Relaxed structures: La4Sn3

In La4Sn3, one Sn atom in 12 was replaced by Al or Sb. All runs used one cell of 28 atoms, in which the atoms and the lattice relaxed.

La4Sn3 (I-43d), relaxed in r2SCAN+SOC:
{"group": "I-43d", "cell": {"a": 9.843}, "sites": [["La", "16c", 0.0693, 0.4307, 0.5693], ["Sn", "12b", 0, 0.25, 0.875]]}

Al substituting for Sn in La4Sn3 (I-43d), 1 in 12, relaxed in r2SCAN:
{"group": "P-4", "cell": {"a": 9.826, "c": 9.84}, "sites": [["Al", "1a", 0, 0, 0], ["La", "4h", 0.0683, 0.6821, 0.9462], ["La", "4h", 0.0707, 0.8203, 0.3049], ["La", "4h", 0.1805, 0.431, 0.5557], ["La", "4h", 0.3187, 0.4295, 0.1945], ["Sn", "1d", 0.5, 0.5, 0.5], ["Sn", "2g", 0, 0.5, 0.2509], ["Sn", "4h", 0.1246, 0.7506, 0.6253], ["Sn", "4h", 0.2505, 0.3749, 0.8748]]}

Al substituting for Sn in La4Sn3 (I-43d), 1 in 12, relaxed in PBEsol:
{"group": "P-4", "cell": {"a": 9.642, "c": 9.654}, "sites": [["Al", "1a", 0, 0, 0], ["La", "4h", 0.0712, 0.6792, 0.949], ["La", "4h", 0.0739, 0.8225, 0.3027], ["La", "4h", 0.178, 0.4282, 0.5532], ["La", "4h", 0.3212, 0.4274, 0.1971], ["Sn", "1d", 0.5, 0.5, 0.5], ["Sn", "2g", 0, 0.5, 0.251], ["Sn", "4h", 0.1248, 0.751, 0.6255], ["Sn", "4h", 0.2501, 0.3754, 0.875]]}

Al substituting for Sn in La4Sn3 (I-43d), 1 in 12, relaxed in r2SCAN+SOC:
{"group": "P-4", "cell": {"a": 9.823, "c": 9.838}, "sites": [["Al", "1a", 0, 0, 0], ["La", "4h", 0.0682, 0.6821, 0.9461], ["La", "4h", 0.0706, 0.8203, 0.3049], ["La", "4h", 0.1806, 0.431, 0.5557], ["La", "4h", 0.3187, 0.4295, 0.1944], ["Sn", "1d", 0.5, 0.5, 0.5], ["Sn", "2g", 0, 0.5, 0.2508], ["Sn", "4h", 0.1246, 0.7506, 0.6252], ["Sn", "4h", 0.2505, 0.3748, 0.8747]]}

Al substituting for Sn in La4Sn3 (I-43d), 1 in 12, relaxed in HISS:
{"group": "P-4", "cell": {"a": 9.822, "c": 9.843}, "sites": [["Al", "1a", 0, 0, 0], ["La", "4h", 0.0675, 0.6832, 0.9448], ["La", "4h", 0.0694, 0.8191, 0.3063], ["La", "4h", 0.1817, 0.4324, 0.5569], ["La", "4h", 0.3174, 0.4307, 0.1933], ["Sn", "1d", 0.5, 0.5, 0.5], ["Sn", "2g", 0, 0.5, 0.251], ["Sn", "4h", 0.1245, 0.7506, 0.6252], ["Sn", "4h", 0.2503, 0.3748, 0.8747]]}

Al substituting for Sn in La4Sn3 (I-43d), 1 in 12, relaxed in HSE06:
{"group": "P-4", "cell": {"a": 9.811, "c": 9.832}, "sites": [["Al", "1a", 0, 0, 0], ["La", "4h", 0.0678, 0.683, 0.9451], ["La", "4h", 0.0699, 0.8194, 0.3059], ["La", "4h", 0.1814, 0.4321, 0.5566], ["La", "4h", 0.3178, 0.4304, 0.1936], ["Sn", "1d", 0.5, 0.5, 0.5], ["Sn", "2g", 0, 0.5, 0.2509], ["Sn", "4h", 0.1245, 0.7506, 0.6251], ["Sn", "4h", 0.2503, 0.3749, 0.8747]]}

Sb substituting for Sn in La4Sn3 (I-43d), 1 in 12, relaxed in r2SCAN:
{"group": "P-4", "cell": {"a": 9.836, "c": 9.832}, "sites": [["La", "4h", 0.0701, 0.8188, 0.307], ["La", "4h", 0.0712, 0.6803, 0.9444], ["La", "4h", 0.1802, 0.431, 0.5554], ["La", "4h", 0.3197, 0.4311, 0.1946], ["Sb", "1a", 0, 0, 0], ["Sn", "1d", 0.5, 0.5, 0.5], ["Sn", "2g", 0, 0.5, 0.2497], ["Sn", "4h", 0.1251, 0.7509, 0.626], ["Sn", "4h", 0.2485, 0.3745, 0.8755]]}

Sb substituting for Sn in La4Sn3 (I-43d), 1 in 12, relaxed in PBEsol:
{"group": "P-4", "cell": {"a": 9.66, "c": 9.652}, "sites": [["La", "4h", 0.0719, 0.8213, 0.3038], ["La", "4h", 0.0733, 0.679, 0.9464], ["La", "4h", 0.1778, 0.4287, 0.5526], ["La", "4h", 0.3222, 0.4287, 0.1967], ["Sb", "1a", 0, 0, 0], ["Sn", "1d", 0.5, 0.5, 0.5], ["Sn", "2g", 0, 0.5, 0.2492], ["Sn", "4h", 0.1252, 0.7508, 0.6255], ["Sn", "4h", 0.2485, 0.3748, 0.8752]]}

Sb substituting for Sn in La4Sn3 (I-43d), 1 in 12, relaxed in r2SCAN+SOC:
{"group": "P-4", "cell": {"a": 9.833, "c": 9.829}, "sites": [["La", "4h", 0.0701, 0.8188, 0.3071], ["La", "4h", 0.0712, 0.6802, 0.9444], ["La", "4h", 0.1802, 0.431, 0.5554], ["La", "4h", 0.3197, 0.4311, 0.1946], ["Sb", "1a", 0, 0, 0], ["Sn", "1d", 0.5, 0.5, 0.5], ["Sn", "2g", 0, 0.5, 0.2497], ["Sn", "4h", 0.1251, 0.7509, 0.626], ["Sn", "4h", 0.2485, 0.3746, 0.8755]]}

Sb substituting for Sn in La4Sn3 (I-43d), 1 in 12, relaxed in HISS:
{"group": "P-4", "cell": {"a": 9.829, "c": 9.825}, "sites": [["La", "4h", 0.0692, 0.8178, 0.308], ["La", "4h", 0.0699, 0.6813, 0.9434], ["La", "4h", 0.1812, 0.432, 0.5564], ["La", "4h", 0.3186, 0.432, 0.1936], ["Sb", "1a", 0, 0, 0], ["Sn", "1d", 0.5, 0.5, 0.5], ["Sn", "2g", 0, 0.5, 0.2496], ["Sn", "4h", 0.1251, 0.7509, 0.626], ["Sn", "4h", 0.2486, 0.3746, 0.8755]]}

Sb substituting for Sn in La4Sn3 (I-43d), 1 in 12, relaxed in HSE06:
{"group": "P-4", "cell": {"a": 9.819, "c": 9.814}, "sites": [["La", "4h", 0.0694, 0.8182, 0.3075], ["La", "4h", 0.0702, 0.6813, 0.9437], ["La", "4h", 0.1809, 0.4317, 0.556], ["La", "4h", 0.3189, 0.4318, 0.1939], ["Sb", "1a", 0, 0, 0], ["Sn", "1d", 0.5, 0.5, 0.5], ["Sn", "2g", 0, 0.5, 0.2495], ["Sn", "4h", 0.1251, 0.7509, 0.6259], ["Sn", "4h", 0.2486, 0.3746, 0.8754]]}
